Relaxed point defects in TaWMo (I4mm)

Each is one defect in a periodic cell, named by the atoms that it adds and removes. Nearby atoms may have rearranged, and its site needn't be the most stable one. Unless it was free, the lattice is the bulk crystal's, which may come from another functional.

Cu in place of one Ta atom (CuMo18Ta17W18), relaxed in r2SCAN:
54
Lattice="-9.5792 0 0 0 -9.5792 0 0 0 9.6453" pbc="T T T"
Ta -6.396 -6.396 0.006
Ta -3.183 -6.396 0.006
Ta 0 -6.4 0.008
Ta -6.396 -3.183 0.006
Ta -3.183 -3.183 0.006
Ta 0 -3.179 0.008
Ta -6.4 0 0.008
Ta -3.179 0 0.008
Mo -7.996 -7.996 1.637
Mo -4.79 -7.987 1.636
Mo -1.583 -7.996 1.637
Mo -7.987 -4.79 1.636
Mo -4.79 -4.79 1.642
Mo -1.592 -4.79 1.636
Mo -7.996 -1.583 1.637
Mo -4.79 -1.592 1.636
Mo -1.583 -1.583 1.637
W 0 0 3.148
W -6.388 -6.388 3.166
W -3.191 -6.388 3.166
W 0 -6.392 3.162
W -6.388 -3.191 3.166
W -3.191 -3.191 3.166
W 0 -3.187 3.162
W -6.392 0 3.162
W -3.187 0 3.162
Ta -7.985 -7.985 4.831
Ta -4.79 -7.979 4.828
Ta -1.595 -7.985 4.831
Ta -7.979 -4.79 4.828
Ta -4.79 -4.79 4.827
Ta -1.6 -4.79 4.828
Ta -7.985 -1.595 4.831
Ta -4.79 -1.6 4.828
Ta -1.595 -1.595 4.831
Mo -6.386 -6.386 6.462
Mo -3.193 -6.386 6.462
Mo 0 -6.391 6.47
Mo -6.386 -3.193 6.462
Mo -3.193 -3.193 6.462
Mo 0 -3.188 6.47
Mo -6.391 0 6.47
Mo -3.188 0 6.47
Mo 0 0 6.485
W -7.994 -7.994 7.995
W -4.79 -7.987 7.993
W -1.585 -7.994 7.995
W -7.987 -4.79 7.993
W -4.79 -4.79 7.985
W -1.592 -4.79 7.993
W -7.994 -1.585 7.995
W -4.79 -1.592 7.993
W -1.585 -1.585 7.995
Cu 0 0 9.61

Cu in place of one W atom (CuMo18Ta18W17), relaxed in r2SCAN:
54
Lattice="-9.5792 0 0 0 -9.5792 0 0 0 9.6453" pbc="T T T"
Ta -6.384 -6.384 0
Ta -3.195 -6.384 0
Ta 0 -6.391 0.009
Ta -6.384 -3.195 0
Ta -3.195 -3.195 0
Ta 0 -3.188 0.009
Ta -6.391 0 0.009
Ta -3.188 0 0.009
Ta 0 0 0.051
Mo -7.978 -7.978 1.645
Mo -4.79 -7.981 1.638
Mo -1.601 -7.978 1.645
Mo -7.981 -4.79 1.638
Mo -4.79 -4.79 1.643
Mo -1.598 -4.79 1.638
Mo -7.978 -1.601 1.645
Mo -4.79 -1.598 1.638
Mo -1.601 -1.601 1.645
W -6.391 -6.391 3.169
W -3.189 -6.391 3.169
W 0 -6.391 3.162
W -6.391 -3.189 3.169
W -3.189 -3.189 3.169
W 0 -3.188 3.162
W -6.391 0 3.162
W -3.188 0 3.162
Cu 0 0 3.163
Ta -7.997 -7.997 4.819
Ta -4.79 -7.981 4.828
Ta -1.582 -7.997 4.819
Ta -7.981 -4.79 4.828
Ta -4.79 -4.79 4.832
Ta -1.599 -4.79 4.828
Ta -7.997 -1.582 4.819
Ta -4.79 -1.599 4.828
Ta -1.582 -1.582 4.819
Mo -6.387 -6.387 6.459
Mo -3.193 -6.387 6.459
Mo 0 -6.394 6.455
Mo -6.387 -3.193 6.459
Mo -3.193 -3.193 6.459
Mo 0 -3.185 6.455
Mo -6.394 0 6.455
Mo -3.185 0 6.455
Mo 0 0 6.489
W -7.983 -7.983 7.994
W -4.79 -7.984 7.988
W -1.596 -7.983 7.994
W -7.984 -4.79 7.988
W -4.79 -4.79 7.989
W -1.596 -4.79 7.988
W -7.983 -1.596 7.994
W -4.79 -1.596 7.988
W -1.596 -1.596 7.994

Cu in place of one Mo atom (CuMo17Ta18W18), relaxed in r2SCAN:
54
Lattice="-9.5792 0 0 0 -9.5792 0 0 0 9.6453" pbc="T T T"
Ta -6.386 -9.577 0.003
Ta -3.184 -9.577 0.003
Ta -9.575 -6.388 0.003
Ta -6.378 -6.38 0.015
Ta -3.192 -6.38 0.015
Ta -9.575 -3.186 0.003
Ta -6.378 -3.194 0.015
Ta -3.192 -3.194 0.015
Mo -7.978 -7.98 1.633
Mo -4.785 -7.982 1.642
Mo -1.592 -7.98 1.633
Mo -7.98 -4.787 1.642
Mo -4.785 -4.787 1.643
Mo -1.59 -4.787 1.642
Mo -7.978 -1.594 1.633
Mo -4.785 -1.592 1.642
Mo -1.592 -1.594 1.633
W -9.575 -9.577 3.144
W -6.39 -9.577 3.176
W -3.18 -9.577 3.176
W -9.575 -6.392 3.176
W -6.382 -6.384 3.173
W -3.188 -6.384 3.172
W -9.575 -3.182 3.176
W -6.382 -3.19 3.172
W -3.188 -3.19 3.172
Ta -7.99 -7.992 4.833
Ta -4.785 -7.978 4.829
Ta -1.58 -7.993 4.833
Ta -7.976 -4.787 4.829
Ta -4.785 -4.787 4.828
Ta -1.593 -4.787 4.829
Ta -7.99 -1.582 4.833
Ta -4.785 -1.596 4.829
Ta -1.58 -1.582 4.833
Cu -9.575 -9.577 6.502
Mo -6.394 -9.577 6.466
Mo -3.176 -9.577 6.466
Mo -9.575 -6.396 6.466
Mo -6.386 -6.388 6.461
Mo -3.184 -6.388 6.461
Mo -9.575 -3.178 6.465
Mo -6.386 -3.186 6.461
Mo -3.184 -3.186 6.461
W -7.971 -7.973 7.989
W -4.785 -7.979 7.993
W -1.599 -7.973 7.989
W -7.977 -4.787 7.993
W -4.785 -4.787 7.991
W -1.593 -4.787 7.993
W -7.971 -1.601 7.989
W -4.785 -1.595 7.993
W -1.599 -1.601 7.989
Ta -9.575 -9.577 9.606
